Relaxed structures from a DFT study of the aqueous equilibrium [Ti(OH)4(H2O)2] + C2F3O2⁻ + H⁺ ⇌ [TiO(C2F3O2)(OH)(H2O)3] + H2O; ligand, in any protonation state: trifluoroacetate

They can include metastable forms and fragments. Learned potentials proposed many of the starting structures.

A dissolved species (2 C, 3 F, 7 H, 7 O and 1 Ti atoms, singlet), relaxed in B3LYP-D4 in a continuum of water:
20
pbc="F F F"
Ti 1.432 0.101 -0.098
O -0.493 -0.62 -0.615
C -1.68 -0.195 -0.579
C -2.726 -1.271 -1.009
F -2.448 -1.745 -2.238
F -3.973 -0.787 -1.03
F -2.705 -2.316 -0.159
O -2.093 0.924 -0.256
O 1.949 -1.651 0.024
O 1.838 0.482 -1.839
O 2.848 0.922 0.728
O 0.51 -0.106 1.931
O 0.328 1.964 0.047
H 1.71 1.373 -2.203
H 2.918 0.994 1.693
H 0.401 0.709 2.448
H -0.654 1.811 0.019
H 0.979 -0.726 2.513
H 0.515 2.511 0.826
H 1.347 -2.377 -0.204

A dissolved species (2 C, 3 F, 5 H, 6 O and 1 Ti atoms, singlet), relaxed in B3LYP-D4 in a continuum of water:
17
pbc="F F F"
Ti 1.228 -0.904 -0.09
O -0.551 2.021 -1.088
C -0.842 1.422 -0.053
C -1.989 1.986 0.84
F -1.516 2.338 2.051
F -2.943 1.057 1.033
F -2.568 3.062 0.297
O -0.322 0.366 0.419
O 2.563 -0.414 0.723
O 1.603 -2.431 -1.063
O 0.217 -2.081 1.365
O 1.322 0.28 -1.828
H 2.488 -2.828 -1.064
H 0.68 1.04 -1.79
H 0.042 -3.014 1.158
H -0.594 -1.721 1.762
H 1.183 -0.178 -2.674

A dissolved species (2 C, 3 F, 7 H, 7 O and 1 Ti atoms, singlet), relaxed in B3LYP-D4 in a continuum of water:
20
pbc="F F F"
Ti -1.299 0.227 -0.825
O 2.281 0.505 -0.86
C 1.729 -0.479 -0.358
C 2.621 -1.54 0.357
F 2.412 -1.496 1.689
F 3.925 -1.333 0.142
F 2.327 -2.785 -0.057
O 0.497 -0.756 -0.316
O 0.028 1.696 -1.611
O -2.665 1.498 -0.726
O -1.677 -0.607 -2.192
O -0.647 1.198 1.374
O -2.209 -1.163 0.515
H 0.975 1.454 -1.421
H -0.11 2.597 -1.276
H -2.636 2.162 -0.018
H -0.028 0.65 1.882
H -1.37 1.399 1.988
H -1.951 -1.125 1.451
H -2.201 -2.102 0.263

A dissolved species (2 C, 3 F, 7 H, 7 O and 1 Ti atoms, singlet), relaxed in B3LYP-D4 in a continuum of water:
20
pbc="F F F"
Ti -0.745 -0.785 0.707
O 0.987 1.45 -1.482
C 0.933 0.24 -1.7
C 1.642 -0.317 -2.974
F 0.768 -0.973 -3.76
F 2.202 0.653 -3.706
F 2.612 -1.187 -2.634
O 0.372 -0.672 -1.021
O -1.476 -0.322 2.678
O -2.373 -0.435 -0.139
O -0.786 -2.414 0.924
O -0.432 1.658 0.843
O 1.205 -0.459 1.657
H -1.765 0.59 2.845
H -2.184 -0.897 3.014
H -2.565 0.488 -0.372
H 0.073 1.823 0.012
H -1.262 2.149 0.744
H 1.416 -1.037 2.408
H 1.379 0.448 1.957

A dissolved species with 12 outer waters (2 C, 3 F, 31 H, 19 O and 1 Ti atoms, singlet), relaxed in B3LYP-D4 in a continuum of water:
56
pbc="F F F"
Ti 0.305 0.793 -0.495
O -1.755 0.902 -0.851
C -2.642 1.795 -0.923
C -4 1.248 -1.463
F -3.83 0.624 -2.643
F -4.905 2.216 -1.639
F -4.518 0.351 -0.602
O -2.574 2.989 -0.613
O 0.349 -0.852 -1.253
O 0.748 1.832 -1.887
O 1.994 0.904 0.376
O -0.431 -0.166 1.352
O -0.215 2.629 0.7
H 0.934 2.816 -1.909
H 2.042 0.503 1.259
H -0.595 0.42 2.134
H -0.979 3.088 0.288
H 0.151 -0.912 1.661
H 0.558 3.241 0.714
H -0.444 -1.457 -1.412
O 2.002 -4.914 -1.491
H 2.507 -5.566 -0.982
H 2.239 -4.037 -1.096
O -0.984 -4.044 1.759
H -0.19 -3.487 1.946
H -1.071 -4.646 2.514
O 2.364 -2.452 -0.385
H 3.153 -1.87 -0.483
H 1.631 -1.905 -0.767
O 1.106 -2.287 2
H 1.693 -2.39 1.203
H 1.692 -2.248 2.77
O -1.725 -2.444 -1.585
H -1.361 -3.352 -1.44
H -2.185 -2.242 -0.735
O -0.717 -4.918 -0.89
H 0.248 -4.961 -1.089
H -0.772 -4.714 0.07
O -2.649 -1.909 0.981
H -1.987 -1.199 1.118
H -2.205 -2.704 1.349
O 2.327 3.635 0.627
H 2.787 3.94 1.423
H 2.448 2.656 0.589
O -1.305 5.342 -1.657
H -1.792 4.561 -1.329
H -1.484 6.036 -1.004
O 1.296 4.442 -1.854
H 1.706 4.403 -0.967
H 0.402 4.839 -1.721
O 4.163 -0.364 -0.736
H 3.432 0.189 -0.363
H 4.905 -0.244 -0.125
O -0.941 1.729 3.215
H -0.254 1.864 3.886
H -0.675 2.296 2.458

A dissolved species with 12 outer waters (2 C, 3 F, 31 H, 19 O and 1 Ti atoms, singlet), relaxed in B3LYP-D4 in a continuum of water:
56
pbc="F F F"
Ti 0.247 -0.528 -1.389
O -1.738 -1.255 -1.765
C -2.914 -0.929 -1.474
C -4.03 -1.835 -2.083
F -4.636 -1.191 -3.104
F -4.976 -2.117 -1.17
F -3.563 -2.995 -2.558
O -3.312 0.028 -0.791
O 0.821 -2.251 -1.719
O 0.31 0.186 -3.053
O 1.774 0.268 -0.722
O -0.21 -1.291 0.656
O -0.856 1.125 -0.617
H 0.24 1.161 -3.234
H 1.995 0.294 0.24
H -0.655 -0.725 1.336
H -1.816 0.922 -0.512
H 0.568 -1.697 1.12
H -0.517 1.493 0.249
H 0.218 -3.033 -1.623
O 1.996 -2.264 1.884
H 1.935 -2.973 2.541
H 2.485 -2.636 1.101
O -1.491 0.107 2.629
H -1.151 -0.139 3.503
H -1.101 0.989 2.437
O 1.022 4.393 0.572
H 1.711 4.834 1.119
H 1.508 3.925 -0.146
O -0.887 -4.379 -1.393
H -1.473 -4.09 -0.658
H -0.432 -5.165 -1.055
O 2.17 2.856 -1.435
H 2.085 1.897 -1.186
H 3.096 2.985 -1.687
O -2.158 -3.279 0.846
H -2.918 -2.722 1.114
H -1.43 -2.622 0.773
O 3.064 -3.092 -0.44
H 2.292 -2.767 -0.974
H 3.816 -2.549 -0.724
O 2.326 0.432 1.984
H 3.223 0.719 2.21
H 2.299 -0.542 2.133
O -3.876 -1.16 1.811
H -3.093 -0.696 2.177
H -4.01 -0.714 0.956
O 0.108 2.11 1.668
H 0.423 3.003 1.363
H 0.92 1.583 1.833
O 0.316 2.879 -3.45
H -0.491 3.29 -3.104
H 0.991 3.002 -2.738
O 2.866 5.675 2.224
H 3.342 6.394 1.779
H 3.566 5.086 2.547

A dissolved species with 12 outer waters (2 C, 3 F, 31 H, 19 O and 1 Ti atoms, singlet), relaxed in B3LYP-D4 in a continuum of water:
56
pbc="F F F"
Ti 0.714 -0.88 0.492
O 3.758 0.363 1.877
C 3.371 -0.78 2.126
C 4.144 -1.604 3.202
F 3.33 -1.92 4.229
F 5.189 -0.933 3.703
F 4.608 -2.758 2.686
O 2.399 -1.417 1.625
O 1.953 0.72 -0.099
O -0.838 0.058 -0.053
O 0.97 -1.879 -0.809
O 0.596 0.574 2.565
O -0.351 -2.173 1.698
H 2.651 0.93 0.564
H 1.463 1.538 -0.383
H -1.405 0.502 0.619
H -0.148 0.24 3.099
H 0.332 1.486 2.302
H -0.969 -1.729 2.341
H -0.87 -2.883 1.21
O -1.82 -0.674 3.351
H -2.397 -0.922 4.088
H -2.266 0.059 2.863
O 0.707 1.696 -3.631
H -0.159 1.362 -3.957
H 1.212 0.865 -3.459
O -2.473 1.432 1.758
H -3.292 1.811 1.407
H -1.816 2.169 1.804
O -1.098 -3.018 -2.203
H -1.728 -2.26 -2.179
H -0.291 -2.644 -1.773
O 1.884 -0.802 -3.254
H 1.247 -1.258 -3.852
H 1.634 -1.133 -2.364
O 0.167 2.446 -1.07
H 0.37 2.294 -2.031
H -0.382 1.666 -0.828
O -1.641 0.378 -4.387
H -2.363 0.707 -4.943
H -2.059 0.085 -3.537
O -2.491 -0.632 -2.015
H -1.899 -0.34 -1.262
H -3.4 -0.548 -1.69
O 0.191 5.393 3.059
H 1.128 5.643 3.088
H -0.255 6.165 2.677
O -1.63 -4.037 0.326
H -2.585 -4.053 0.493
H -1.535 -3.76 -0.619
O -0.177 -1.999 -4.742
H -0.728 -1.185 -4.758
H -0.519 -2.493 -3.966
O -0.29 3.055 1.702
H -0.098 3.916 2.146
H -0.044 3.156 0.764

A dissolved species with 12 outer waters (2 C, 3 F, 31 H, 19 O and 1 Ti atoms, singlet), relaxed in B3LYP-D4 in a continuum of water:
56
pbc="F F F"
Ti 0.09 0.745 -0.13
O 3.546 0.559 0.974
C 2.896 -0.427 0.649
C 3.639 -1.801 0.568
F 4.947 -1.684 0.835
F 3.525 -2.339 -0.663
F 3.126 -2.687 1.442
O 1.666 -0.525 0.347
O 1.531 1.966 -0.956
O -1.188 2.104 0.04
O -0.407 0.021 -1.556
O 0.82 1.633 2.126
O -1.041 -0.512 1.148
H 1.87 2.701 -0.374
H 1.388 2.299 -1.891
H -1.276 2.563 0.902
H 1.119 0.884 2.701
H 0.014 2.012 2.542
H -0.583 -1.259 1.631
H -1.761 -0.936 0.623
O -1.564 2.814 2.75
H -2.41 2.298 2.806
H -1.73 3.664 3.183
O 0.124 -2.563 2.355
H 0.268 -3.151 1.563
H -0.499 -3.037 2.927
O -2.731 -1.375 -0.845
H -1.978 -1.042 -1.378
H -2.848 -2.305 -1.092
O -0.404 0.462 -4.187
H -1.28 0.763 -4.475
H -0.494 0.293 -3.211
O 0.583 -2.521 -2.089
H 0.285 -1.615 -1.849
H 0.319 -2.61 -3.031
O 0.43 -4.079 0.132
H -0.324 -4.68 0.04
H 0.44 -3.548 -0.705
O -0.098 -2.263 -4.796
H -0.962 -2.611 -5.065
H -0.24 -1.295 -4.681
O 1.164 2.661 -3.484
H 0.598 1.936 -3.842
H 0.639 3.469 -3.591
O 1.627 -0.537 3.582
H 1.355 -0.522 4.512
H 1.152 -1.302 3.189
O -3.763 1.169 -0.102
H -3.642 0.24 -0.377
H -2.846 1.54 -0.141
O -3.793 1.254 2.636
H -3.878 1.192 1.649
H -4.621 1.655 2.94
O 2.215 3.671 0.974
H 1.825 2.978 1.562
H 3.162 3.678 1.181
